Relaxed structures: P-4m2 InGaSb2(100) [zincblende (110)] on I-42m Cu2HgSiTe4(103)

5 cells of InGaSb2(100) on 2 of Cu2HgSiTe4(103), with [001] along [010]; the film is strained by −1.8% and −4.2% in the plane and +2.5% along its normal. The learned potential PET-MAD placed the film on the substrate, for up to three pairs of terminations. DFT then relaxed up to 6 Å on each side of the interface, with the rest of the substrate held and the rest of the film rigid, and the same atoms of each slab alone.

The interface (28 Cu, 25 Ga, 14 Hg, 25 In, 50 Sb, 14 Si and 56 Te atoms), relaxed in r2SCAN+rVV10:
212
Lattice="6.1213 0 0 0 21.8246 0 0 0 60.48" pbc="T T F"
Te 1.863 9.787 7.671
Te 4.923 20.699 7.671
Te 2.043 5.284 8.146
Te 5.103 16.196 8.146
Cu 3.159 0.348 8.444
Cu 0.099 11.261 8.444
Hg 0.484 7.435 8.76
Hg 3.544 18.347 8.76
Te 1.195 1.51 9.266
Te 4.256 12.423 9.266
Cu 0.477 4.053 9.568
Cu 3.538 14.965 9.568
Si 3.102 10.211 9.813
Si 0.041 21.123 9.813
Te 4.428 8.099 10.404
Te 1.367 19.012 10.404
Cu 2.829 5.99 10.478
Cu 5.889 16.902 10.478
Te 4.631 4.17 11.089
Te 1.57 15.082 11.089
Hg 3.065 1.802 11.423
Hg 0.004 12.715 11.423
Te 1.664 10.469 11.918
Te 4.724 21.381 11.918
Cu 6.104 8.563 12.287
Cu 3.043 19.475 12.287
Te 1.398 6.445 12.564
Te 4.458 17.357 12.564
Si 0 4.408 13.131
Si 3.061 15.321 13.131
Te 1.402 2.365 13.717
Te 4.463 13.277 13.717
Cu 0 0.24 13.958
Cu 3.061 11.152 13.958
Te 4.719 9.243 14.336
Te 1.659 20.155 14.336
Hg 3.061 6.984 14.785
Hg 0 17.896 14.785
Te 4.719 4.725 15.233
Te 1.659 15.637 15.233
Cu 3.061 2.815 15.611
Cu 0 13.727 15.611
Te 4.463 0.69 15.852
Te 1.402 11.602 15.852
Si 0 9.559 16.438
Si 3.061 20.471 16.438
Te 1.402 7.516 17.025
Te 4.463 18.428 17.025
Cu 0 5.391 17.265
Cu 3.061 16.303 17.265
Te 1.659 3.481 17.644
Te 4.719 14.393 17.644
Hg 0 1.222 18.092
Hg 3.061 12.134 18.092
Te 4.719 9.876 18.54
Te 1.659 20.788 18.54
Cu 3.061 7.966 18.919
Cu 0 18.878 18.919
Te 4.463 5.84 19.159
Te 1.402 16.753 19.159
Si 3.061 3.797 19.746
Si 0 14.71 19.746
Te 4.463 1.754 20.333
Te 1.402 12.666 20.333
Cu 0 10.541 20.573
Cu 3.061 21.453 20.573
Te 1.659 8.631 20.952
Te 4.719 19.544 20.952
Hg 0 6.373 21.4
Hg 3.061 17.285 21.4
Te 1.659 4.114 21.848
Te 4.719 15.026 21.848
Cu 0 2.204 22.227
Cu 3.061 13.116 22.227
Te 1.402 0.079 22.467
Te 4.463 10.991 22.467
Si 3.061 8.948 23.054
Si 0 19.86 23.054
Te 4.463 6.905 23.641
Te 1.402 17.817 23.641
Cu 3.061 4.779 23.881
Cu 0 15.692 23.881
Te 4.719 2.87 24.26
Te 1.659 13.782 24.26
Hg 0.008 11.529 24.705
Hg 2.997 0.641 24.765
Te 1.675 9.271 25.127
Te 4.727 20.232 25.196
Cu 0.095 7.324 25.435
Cu 3.036 18.331 25.556
Te 4.457 16.201 25.716
Te 1.383 5.154 25.8
Si 3.045 14.169 26.306
Si 6.073 3.14 26.48
Te 4.383 12.087 26.855
Te 1.427 1.161 27.121
Cu 3.196 9.823 27.083
Cu 6.055 20.907 27.32
Te 4.787 7.891 27.442
Te 1.654 19.026 27.621
Hg 3.142 5.586 27.9
Hg 0.097 16.676 27.889
Cu 0.313 12.612 28.065
Te 1.796 14.53 28.453
Te 1.401 10.497 28.726
Te 4.72 3.429 28.751
Cu 2.956 1.549 29.219
Te 4.439 21.25 29.325
Si 0.053 8.526 29.487
Si 3.009 19.161 29.79
Te 4.227 16.963 29.941
Te 2.218 7.148 30.109
Sb 1.711 1.835 31.491
In 5.918 3.822 31.674
In 5.979 21.591 31.756
Sb 1.671 14.906 31.886
Sb 1.495 19.322 31.917
Sb 1.775 10.56 32.022
In 5.658 8.841 32.062
In 6.036 17.007 32.128
Sb 0.871 6.297 32.378
In 0.145 12.713 32.548
Ga 2.698 1.838 34.041
Sb 4.238 3.978 34.01
Sb 4.341 21.57 34.076
Ga 2.907 19.368 34.206
Ga 2.772 6.173 34.25
Sb 4.066 8.483 34.303
Sb 4.154 12.749 34.327
Ga 2.753 14.995 34.277
Sb 4.299 17.151 34.291
Ga 2.552 10.634 34.509
Sb 1.444 1.873 36.435
In 5.777 4 36.42
Sb 1.406 6.162 36.532
In 5.804 8.328 36.482
In 5.814 12.862 36.535
Sb 1.458 19.393 36.472
In 5.828 21.547 36.475
Sb 1.425 14.999 36.562
In 5.891 17.203 36.559
Sb 1.242 10.597 36.721
Ga 2.791 1.873 38.8
Sb 4.251 4.056 38.802
Ga 2.791 6.238 38.8
Sb 4.251 8.42 38.802
Ga 2.791 10.602 38.8
Sb 4.251 12.785 38.802
Ga 2.791 14.967 38.8
Sb 4.251 17.15 38.802
Ga 2.791 19.332 38.8
Sb 4.251 21.515 38.802
Sb 1.409 1.874 41.078
In 5.844 4.055 41.08
Sb 1.409 6.239 41.078
In 5.844 8.42 41.08
Sb 1.409 10.604 41.078
In 5.844 12.785 41.08
Sb 1.409 14.969 41.078
In 5.844 17.15 41.08
Sb 1.409 19.334 41.078
In 5.844 21.515 41.08
Ga 2.791 1.873 43.356
Sb 4.251 4.056 43.358
Ga 2.791 6.238 43.356
Sb 4.251 8.42 43.358
Ga 2.791 10.602 43.356
Sb 4.251 12.785 43.358
Ga 2.791 14.967 43.356
Sb 4.251 17.15 43.358
Ga 2.791 19.332 43.356
Sb 4.251 21.515 43.358
Sb 1.409 1.874 45.634
In 5.844 4.055 45.636
Sb 1.409 6.239 45.634
In 5.844 8.42 45.636
Sb 1.409 10.604 45.634
In 5.844 12.785 45.636
Sb 1.409 14.969 45.634
In 5.844 17.15 45.636
Sb 1.409 19.334 45.634
In 5.844 21.515 45.636
Ga 2.791 1.873 47.912
Sb 4.251 4.056 47.914
Ga 2.791 6.238 47.912
Sb 4.251 8.42 47.914
Ga 2.791 10.602 47.912
Sb 4.251 12.785 47.914
Ga 2.791 14.967 47.912
Sb 4.251 17.15 47.914
Ga 2.791 19.332 47.912
Sb 4.251 21.515 47.914
Sb 1.359 1.871 50.122
Sb 1.359 6.236 50.122
Sb 1.359 10.601 50.122
Sb 1.359 14.966 50.122
Sb 1.359 19.331 50.122
In 5.749 4.054 50.313
In 5.749 8.419 50.313
In 5.749 12.784 50.313
In 5.749 17.149 50.313
In 5.749 21.514 50.313
Ga 3.237 1.87 51.94
Ga 3.237 6.235 51.94
Ga 3.237 10.6 51.94
Ga 3.237 14.964 51.94
Ga 3.237 19.329 51.94
Sb 4.417 4.052 52.828
Sb 4.417 8.417 52.828
Sb 4.417 12.782 52.828
Sb 4.417 17.147 52.828
Sb 4.417 21.512 52.828

The strained slab of P-4m2 InGaSb2(100) [zincblende (110)] alone (25 Ga, 25 In and 50 Sb atoms), relaxed in r2SCAN+rVV10:
100
Lattice="6.1213 0 0 0 21.8246 0 0 0 34.56" pbc="T T F"
Sb 1.697 1.867 6.716
Sb 1.697 6.232 6.716
Sb 1.697 10.597 6.716
Sb 1.697 14.962 6.716
Sb 1.697 19.327 6.716
In 0.18 4.05 7.449
In 0.18 8.415 7.449
In 0.18 12.78 7.449
In 0.18 17.145 7.449
In 0.18 21.51 7.449
Ga 2.736 1.87 9.175
Ga 2.736 6.235 9.175
Ga 2.736 10.6 9.175
Ga 2.736 14.965 9.175
Ga 2.736 19.33 9.175
Sb 4.227 4.052 9.27
Sb 4.227 8.417 9.27
Sb 4.227 12.782 9.27
Sb 4.227 17.147 9.27
Sb 4.227 21.512 9.27
Sb 1.425 1.867 11.512
In 5.849 4.049 11.542
Sb 1.425 6.231 11.512
In 5.849 8.414 11.542
Sb 1.425 10.596 11.512
In 5.849 12.779 11.542
Sb 1.425 14.961 11.512
In 5.849 17.144 11.542
Sb 1.425 19.326 11.512
In 5.849 21.509 11.542
Ga 2.786 1.862 13.805
Sb 4.246 4.045 13.806
Ga 2.786 6.227 13.805
Sb 4.246 8.409 13.806
Ga 2.786 10.592 13.805
Sb 4.246 12.774 13.806
Ga 2.786 14.957 13.805
Sb 4.246 17.139 13.806
Ga 2.786 19.321 13.805
Sb 4.246 21.504 13.806
Sb 1.404 1.863 16.082
In 5.838 4.044 16.084
Sb 1.404 6.228 16.082
In 5.838 8.409 16.084
Sb 1.404 10.593 16.082
In 5.838 12.774 16.084
Sb 1.404 14.958 16.082
In 5.838 17.139 16.084
Sb 1.404 19.323 16.082
In 5.838 21.504 16.084
Ga 2.786 1.862 18.361
Sb 4.246 4.045 18.362
Ga 2.786 6.227 18.361
Sb 4.246 8.409 18.362
Ga 2.786 10.592 18.361
Sb 4.246 12.774 18.362
Ga 2.786 14.957 18.361
Sb 4.246 17.139 18.362
Ga 2.786 19.321 18.361
Sb 4.246 21.504 18.362
Sb 1.404 1.863 20.639
In 5.838 4.044 20.64
Sb 1.404 6.228 20.639
In 5.838 8.409 20.64
Sb 1.404 10.593 20.639
In 5.838 12.774 20.64
Sb 1.404 14.958 20.639
In 5.838 17.139 20.64
Sb 1.404 19.323 20.639
In 5.838 21.504 20.64
Ga 2.786 1.862 22.916
Sb 4.246 4.045 22.918
Ga 2.786 6.227 22.916
Sb 4.246 8.409 22.918
Ga 2.786 10.592 22.916
Sb 4.246 12.774 22.918
Ga 2.786 14.957 22.916
Sb 4.246 17.139 22.918
Ga 2.786 19.321 22.916
Sb 4.246 21.504 22.918
Sb 1.354 1.861 25.126
Sb 1.354 6.226 25.126
Sb 1.354 10.591 25.126
Sb 1.354 14.955 25.126
Sb 1.354 19.32 25.126
In 5.744 4.043 25.317
In 5.744 8.408 25.317
In 5.744 12.773 25.317
In 5.744 17.138 25.317
In 5.744 21.503 25.317
Ga 3.232 1.859 26.944
Ga 3.232 6.224 26.944
Ga 3.232 10.589 26.944
Ga 3.232 14.954 26.944
Ga 3.232 19.319 26.944
Sb 4.411 4.041 27.832
Sb 4.411 8.406 27.832
Sb 4.411 12.771 27.832
Sb 4.411 17.136 27.832
Sb 4.411 21.501 27.832

The interface (28 Cu, 25 Ga, 14 Hg, 25 In, 50 Sb, 14 Si and 56 Te atoms), relaxed in r2SCAN+rVV10:
212
Lattice="6.1213 0 0 0 21.8246 0 0 0 60.48" pbc="T T F"
Te 1.306 1.284 7.639
Te 4.367 12.196 7.639
Te 4.587 8.102 8.455
Te 1.526 19.014 8.455
Si 3.5 10.261 8.776
Si 0.439 21.173 8.776
Te 4.919 4.153 9.276
Te 1.859 15.065 9.276
Hg 3.11 2.075 9.681
Cu 3.493 6.19 9.667
Hg 0.05 12.987 9.681
Cu 0.432 17.103 9.667
Te 1.556 10.506 10.282
Te 4.617 21.419 10.282
Cu 5.99 8.555 10.568
Cu 2.929 19.467 10.568
Te 1.352 6.487 10.917
Te 4.412 17.4 10.917
Si 0.013 4.392 11.465
Si 3.074 15.304 11.465
Te 1.434 2.368 12.019
Te 4.495 13.28 12.019
Cu 6.108 0.267 12.267
Cu 3.048 11.179 12.267
Te 4.694 9.257 12.677
Te 1.633 20.169 12.677
Hg 3.061 6.984 13.114
Hg 0 17.896 13.114
Te 4.719 4.725 13.562
Te 1.659 15.637 13.562
Cu 3.061 2.815 13.941
Cu 0 13.727 13.941
Te 4.463 0.69 14.181
Te 1.402 11.602 14.181
Si 0 9.559 14.767
Si 3.061 20.471 14.767
Te 1.402 7.516 15.354
Te 4.463 18.428 15.354
Cu 0 5.391 15.594
Cu 3.061 16.303 15.594
Te 1.659 3.481 15.973
Te 4.719 14.393 15.973
Hg 0 1.222 16.421
Hg 3.061 12.134 16.421
Te 4.719 9.876 16.869
Te 1.659 20.788 16.869
Cu 3.061 7.966 17.248
Cu 0 18.878 17.248
Te 4.463 5.84 17.488
Te 1.402 16.753 17.488
Si 3.061 3.797 18.075
Si 0 14.71 18.075
Te 4.463 1.754 18.662
Te 1.402 12.666 18.662
Cu 0 10.541 18.902
Cu 3.061 21.453 18.902
Te 1.659 8.631 19.281
Te 4.719 19.544 19.281
Hg 0 6.373 19.729
Hg 3.061 17.285 19.729
Te 1.659 4.114 20.177
Te 4.719 15.026 20.177
Cu 0 2.204 20.556
Cu 3.061 13.116 20.556
Te 1.402 0.079 20.796
Te 4.463 10.991 20.796
Si 3.061 8.948 21.383
Si 0 19.86 21.383
Te 4.463 6.905 21.97
Te 1.402 17.817 21.97
Cu 3.061 4.779 22.21
Cu 0 15.692 22.21
Te 4.719 2.87 22.589
Te 1.659 13.782 22.589
Hg 3.061 0.611 23.037
Hg 0 11.523 23.037
Te 1.659 9.264 23.485
Te 4.719 20.177 23.485
Cu 0 7.355 23.864
Cu 3.061 18.267 23.864
Te 1.402 5.229 24.104
Te 4.463 16.142 24.104
Si 0 3.186 24.691
Si 3.061 14.099 24.691
Te 1.514 1.205 25.291
Te 4.38 12.017 25.271
Cu 0.065 20.948 25.411
Cu 2.915 9.939 25.639
Te 4.586 7.982 25.837
Te 1.827 19.113 25.862
Hg 0.307 16.829 26.014
Hg 3.081 5.618 26.387
Te 1.45 14.385 26.666
Te 4.883 3.461 26.934
Cu 3.317 1.461 27.115
Cu 5.827 12.502 27.308
Te 1.149 10.376 27.517
Te 4.855 21.288 27.527
Si 3.46 19.229 27.823
Si 5.891 8.265 27.998
Cu 3.269 15.12 28.185
Te 4.741 17.095 28.268
Te 1.199 6.172 28.51
Cu 0.366 3.804 29.145
Te 2.249 2.058 29.337
Te 4.151 13.096 29.29
Te 3.959 9.006 29.538
Cu 0.481 17.615 29.848
Hg 0.504 0.035 29.959
Hg 1.704 11.85 29.997
Te 2.214 19.356 29.994
Cu 2.282 7.378 30.468
Sb 5.675 3.684 31.623
In 3.789 1.667 31.799
In 4.458 14.238 31.903
Sb 6.027 16.492 31.968
In 4.197 18.617 32.01
In 4.296 6.052 32.096
In 4.847 9.815 32.117
Sb 0.458 7.676 32.189
Sb 0.159 12.149 32.234
Sb 5.352 21.137 32.228
Ga 0.893 3.591 34.034
Sb 2.375 1.408 34.175
Sb 2.95 9.884 34.245
Sb 2.771 14.383 34.181
Sb 2.492 18.791 34.226
Ga 0.978 21.006 34.245
Sb 2.697 5.548 34.346
Ga 1.143 16.522 34.305
Ga 1.526 12.088 34.438
Ga 1.399 7.773 34.586
In 4.128 1.34 36.42
Sb 5.978 3.417 36.521
In 4.304 14.377 36.527
In 4.187 18.766 36.472
In 4.312 5.561 36.606
Sb 5.944 7.8 36.648
In 4.363 10.039 36.613
Sb 6.053 12.208 36.554
Sb 5.933 16.589 36.586
Sb 5.853 20.971 36.588
Sb 2.686 1.286 38.834
Ga 1.226 3.468 38.832
Sb 2.686 5.651 38.834
Ga 1.226 7.833 38.832
Sb 2.686 10.016 38.834
Ga 1.226 12.198 38.832
Sb 2.686 14.381 38.834
Ga 1.226 16.563 38.832
Sb 2.686 18.746 38.834
Ga 1.226 20.928 38.832
In 4.279 1.286 41.112
Sb 5.966 3.47 41.11
In 4.279 5.651 41.112
Sb 5.966 7.835 41.11
In 4.279 10.016 41.112
Sb 5.966 12.2 41.11
In 4.279 14.381 41.112
Sb 5.966 16.565 41.11
In 4.279 18.746 41.112
Sb 5.966 20.93 41.11
Sb 2.686 1.286 43.389
Ga 1.226 3.468 43.388
Sb 2.686 5.651 43.389
Ga 1.226 7.833 43.388
Sb 2.686 10.016 43.389
Ga 1.226 12.198 43.388
Sb 2.686 14.381 43.389
Ga 1.226 16.563 43.388
Sb 2.686 18.746 43.389
Ga 1.226 20.928 43.388
In 4.279 1.286 45.668
Sb 5.966 3.47 45.666
In 4.279 5.651 45.668
Sb 5.966 7.835 45.666
In 4.279 10.016 45.668
Sb 5.966 12.2 45.666
In 4.279 14.381 45.668
Sb 5.966 16.565 45.666
In 4.279 18.746 45.668
Sb 5.966 20.93 45.666
Sb 2.686 1.286 47.945
Ga 1.226 3.468 47.944
Sb 2.686 5.651 47.945
Ga 1.226 7.833 47.944
Sb 2.686 10.016 47.945
Ga 1.226 12.198 47.944
Sb 2.686 14.381 47.945
Ga 1.226 16.563 47.944
Sb 2.686 18.746 47.945
Ga 1.226 20.928 47.944
Sb 5.916 3.467 50.154
Sb 5.916 7.832 50.154
Sb 5.916 12.197 50.154
Sb 5.916 16.562 50.154
Sb 5.916 20.927 50.154
In 4.185 1.285 50.345
In 4.185 5.65 50.345
In 4.185 10.014 50.345
In 4.185 14.379 50.345
In 4.185 18.744 50.345
Ga 1.672 3.465 51.972
Ga 1.672 7.83 51.972
Ga 1.672 12.195 51.972
Ga 1.672 16.56 51.972
Ga 1.672 20.925 51.972
Sb 2.852 1.282 52.86
Sb 2.852 5.647 52.86
Sb 2.852 10.012 52.86
Sb 2.852 14.377 52.86
Sb 2.852 18.742 52.86

The interface (28 Cu, 25 Ga, 14 Hg, 25 In, 50 Sb, 14 Si and 56 Te atoms), relaxed in r2SCAN+rVV10:
212
Lattice="6.1213 0 0 0 21.8246 0 0 0 60.48" pbc="T T F"
Te 1.863 9.787 7.737
Te 4.923 20.699 7.737
Te 2.043 5.284 8.212
Te 5.103 16.196 8.212
Cu 3.159 0.348 8.51
Cu 0.099 11.261 8.51
Hg 0.484 7.435 8.826
Hg 3.544 18.347 8.826
Te 1.195 1.51 9.333
Te 4.256 12.423 9.333
Cu 0.477 4.053 9.634
Cu 3.538 14.965 9.634
Si 3.102 10.211 9.88
Si 0.041 21.123 9.88
Cu 2.829 5.99 10.544
Te 4.428 8.099 10.47
Cu 5.889 16.902 10.544
Te 1.367 19.012 10.47
Te 4.631 4.17 11.156
Te 1.57 15.082 11.156
Hg 3.065 1.802 11.489
Hg 0.004 12.715 11.489
Te 1.664 10.469 11.984
Te 4.724 21.381 11.984
Cu 6.104 8.563 12.354
Cu 3.043 19.475 12.354
Te 1.398 6.445 12.63
Te 4.458 17.357 12.63
Si 0 4.408 13.197
Si 3.061 15.321 13.197
Te 1.402 2.365 13.784
Te 4.463 13.277 13.784
Cu 0 0.24 14.024
Cu 3.061 11.152 14.024
Te 4.719 9.243 14.403
Te 1.659 20.155 14.403
Hg 3.061 6.984 14.851
Hg 0 17.896 14.851
Te 4.719 4.725 15.299
Te 1.659 15.637 15.299
Cu 3.061 2.815 15.678
Cu 0 13.727 15.678
Te 4.463 0.69 15.918
Te 1.402 11.602 15.918
Si 0 9.559 16.505
Si 3.061 20.471 16.505
Te 1.402 7.516 17.091
Te 4.463 18.428 17.091
Cu 0 5.391 17.332
Cu 3.061 16.303 17.332
Te 1.659 3.481 17.711
Te 4.719 14.393 17.711
Hg 0 1.222 18.159
Hg 3.061 12.134 18.159
Te 4.719 9.876 18.607
Te 1.659 20.788 18.607
Cu 3.061 7.966 18.986
Cu 0 18.878 18.986
Te 4.463 5.84 19.226
Te 1.402 16.753 19.226
Si 3.061 3.797 19.813
Si 0 14.71 19.813
Te 4.463 1.754 20.399
Te 1.402 12.666 20.399
Cu 0 10.541 20.64
Cu 3.061 21.453 20.64
Te 1.659 8.631 21.018
Te 4.719 19.544 21.018
Hg 0 6.373 21.466
Hg 3.061 17.285 21.466
Te 1.659 4.114 21.915
Te 4.719 15.026 21.915
Cu 0 2.204 22.293
Cu 3.061 13.116 22.293
Te 1.402 0.079 22.534
Te 4.463 10.991 22.534
Si 3.061 8.948 23.12
Si 0 19.86 23.12
Te 4.463 6.905 23.707
Te 1.402 17.817 23.707
Cu 3.061 4.779 23.947
Cu 0 15.692 23.947
Te 4.719 2.87 24.326
Te 1.659 13.782 24.326
Hg 3.067 0.607 24.778
Hg 0.022 11.51 24.76
Te 1.615 9.226 25.199
Te 4.771 20.196 25.282
Cu 3.104 18.285 25.572
Cu 6.061 7.33 25.66
Te 1.347 5.202 25.81
Te 4.475 16.118 25.846
Si 3.087 14.031 26.386
Si 6.061 3.191 26.463
Te 1.427 1.192 27.035
Te 4.432 11.954 26.978
Cu 3.043 9.822 27.198
Cu 0.103 20.852 27.337
Te 4.575 7.881 27.682
Te 1.76 18.899 27.651
Hg 0.149 16.338 27.979
Hg 2.915 5.655 28.078
Cu 0.351 12.365 28.327
Te 4.804 3.58 28.641
Te 1.907 14.298 28.598
Cu 3.121 1.688 28.829
Te 1.277 10.137 29.015
Te 4.615 21.492 29.298
Si 3.332 19.324 29.602
Si 5.833 8.383 29.845
Te 0.901 6.085 30.238
Te 5.288 17.799 30.237
Sb 2.581 2.231 31.464
Sb 2.836 11.16 31.69
Ga 4.44 9.028 31.823
Sb 2.386 15.293 31.924
Ga 4.021 0.074 32.087
Sb 2.942 6.731 32.08
Sb 2.634 19.628 32.104
Ga 3.937 4.293 32.375
Ga 3.918 17.315 32.479
Ga 3.813 13.29 32.812
In 1.298 2.244 34.045
In 1.342 10.968 34.078
Sb 5.625 8.845 34.234
Sb 5.53 0.195 34.284
In 1.195 6.665 34.316
In 0.892 19.718 34.316
Sb 5.668 4.409 34.353
In 1.243 15.351 34.436
Sb 5.74 13.136 34.544
Sb 5.541 17.42 34.521
Sb 2.695 2.256 36.517
Sb 2.685 19.738 36.522
Ga 4.187 0.095 36.614
Ga 4.225 4.394 36.62
Sb 2.793 6.607 36.601
Ga 4.256 8.812 36.575
Sb 2.703 10.927 36.554
Ga 4.216 13.063 36.677
Sb 2.819 15.299 36.689
Ga 4.143 17.548 36.715
Sb 5.604 0.06 38.889
In 1.17 2.241 38.891
Sb 5.604 4.425 38.889
In 1.17 6.605 38.891
Sb 5.604 8.79 38.889
In 1.17 10.97 38.891
Sb 5.604 13.154 38.889
In 1.17 15.335 38.891
Sb 5.604 17.519 38.889
In 1.17 19.7 38.891
Ga 4.223 0.058 41.167
Sb 2.763 2.241 41.168
Ga 4.223 4.423 41.167
Sb 2.763 6.606 41.168
Ga 4.223 8.788 41.167
Sb 2.763 10.971 41.168
Ga 4.223 13.153 41.167
Sb 2.763 15.335 41.168
Ga 4.223 17.518 41.167
Sb 2.763 19.701 41.168
Sb 5.604 0.06 43.444
In 1.17 2.241 43.447
Sb 5.604 4.425 43.444
In 1.17 6.605 43.447
Sb 5.604 8.79 43.444
In 1.17 10.97 43.447
Sb 5.604 13.154 43.444
In 1.17 15.335 43.447
Sb 5.604 17.519 43.444
In 1.17 19.7 43.447
Ga 4.223 0.058 45.723
Sb 2.763 2.241 45.724
Ga 4.223 4.423 45.723
Sb 2.763 6.606 45.724
Ga 4.223 8.788 45.723
Sb 2.763 10.971 45.724
Ga 4.223 13.153 45.723
Sb 2.763 15.335 45.724
Ga 4.223 17.518 45.723
Sb 2.763 19.701 45.724
Sb 5.604 0.06 48.001
In 1.17 2.241 48.002
Sb 5.604 4.425 48.001
In 1.17 6.605 48.002
Sb 5.604 8.79 48.001
In 1.17 10.97 48.002
Sb 5.604 13.154 48.001
In 1.17 15.335 48.002
Sb 5.604 17.519 48.001
In 1.17 19.7 48.002
Ga 4.288 0.056 50.34
Sb 2.804 2.239 50.263
Ga 4.288 4.421 50.34
Sb 2.804 6.604 50.263
Ga 4.288 8.786 50.34
Sb 2.804 10.969 50.263
Ga 4.288 13.151 50.34
Sb 2.804 15.334 50.263
Ga 4.288 17.516 50.34
Sb 2.804 19.698 50.263
In 0.715 2.239 52.064
In 0.715 6.604 52.064
In 0.715 10.969 52.064
In 0.715 15.334 52.064
In 0.715 19.699 52.064
Sb 5.336 0.056 52.804
Sb 5.336 4.421 52.804
Sb 5.336 8.786 52.804
Sb 5.336 13.151 52.804
Sb 5.336 17.516 52.804

The strained slab of P-4m2 InGaSb2(100) [zincblende (110)] alone (25 Ga, 25 In and 50 Sb atoms), relaxed in r2SCAN+rVV10:
100
Lattice="6.1213 0 0 0 21.8246 0 0 0 34.56" pbc="T T F"
Sb 2.345 2.083 6.712
Sb 2.344 6.449 6.711
Sb 2.342 10.815 6.71
Sb 2.342 15.178 6.71
Sb 2.343 19.542 6.71
Ga 3.516 4.266 7.626
Ga 3.516 8.633 7.625
Ga 3.515 12.996 7.625
Ga 3.515 17.36 7.625
Ga 3.515 21.724 7.625
In 0.974 2.084 9.198
In 0.974 6.45 9.198
In 0.974 10.815 9.198
In 0.973 15.179 9.198
In 0.973 19.543 9.198
Sb 5.385 4.267 9.467
Sb 5.385 8.632 9.467
Sb 5.385 12.997 9.467
Sb 5.385 17.361 9.467
Sb 5.385 21.726 9.467
Sb 2.483 2.085 11.592
Sb 2.483 6.45 11.592
Sb 2.482 10.815 11.592
Sb 2.482 15.179 11.592
Sb 2.482 19.544 11.592
Ga 3.957 4.267 11.703
Ga 3.957 8.632 11.703
Ga 3.957 12.997 11.702
Ga 3.956 17.362 11.703
Ga 3.957 21.727 11.702
In 0.935 2.084 13.93
Sb 5.369 4.268 13.928
In 0.935 6.449 13.93
Sb 5.369 8.633 13.928
In 0.935 10.814 13.93
Sb 5.369 12.998 13.928
In 0.935 15.179 13.93
Sb 5.369 17.363 13.928
In 0.935 19.544 13.93
Sb 5.369 21.728 13.928
Sb 2.528 2.085 16.207
Ga 3.988 4.267 16.206
Sb 2.528 6.449 16.207
Ga 3.988 8.632 16.206
Sb 2.528 10.814 16.207
Ga 3.988 12.996 16.206
Sb 2.528 15.179 16.207
Ga 3.988 17.361 16.206
Sb 2.528 19.544 16.207
Ga 3.988 21.726 16.206
In 0.935 2.084 18.486
Sb 5.369 4.268 18.484
In 0.935 6.449 18.486
Sb 5.369 8.633 18.484
In 0.935 10.814 18.486
Sb 5.369 12.998 18.484
In 0.935 15.179 18.486
Sb 5.369 17.363 18.484
In 0.935 19.544 18.486
Sb 5.369 21.728 18.484
Sb 2.528 2.085 20.763
Ga 3.988 4.267 20.762
Sb 2.528 6.449 20.763
Ga 3.988 8.632 20.762
Sb 2.528 10.814 20.763
Ga 3.988 12.996 20.762
Sb 2.528 15.179 20.763
Ga 3.988 17.361 20.762
Sb 2.528 19.544 20.763
Ga 3.988 21.726 20.762
In 0.935 2.084 23.042
Sb 5.369 4.268 23.04
In 0.935 6.449 23.042
Sb 5.369 8.633 23.04
In 0.935 10.814 23.042
Sb 5.369 12.998 23.04
In 0.935 15.179 23.042
Sb 5.369 17.363 23.04
In 0.935 19.544 23.042
Sb 5.369 21.728 23.04
Sb 2.569 2.083 25.302
Sb 2.569 6.447 25.302
Sb 2.569 10.812 25.302
Sb 2.569 15.177 25.302
Sb 2.569 19.542 25.302
Ga 4.053 4.265 25.379
Ga 4.053 8.63 25.379
Ga 4.053 12.995 25.379
Ga 4.053 17.36 25.379
Ga 4.053 21.725 25.379
In 0.48 2.083 27.103
In 0.48 6.448 27.103
In 0.48 10.813 27.103
In 0.48 15.178 27.103
In 0.48 19.543 27.103
Sb 5.101 4.265 27.843
Sb 5.101 8.63 27.843
Sb 5.101 12.995 27.843
Sb 5.101 17.359 27.843
Sb 5.101 21.724 27.843
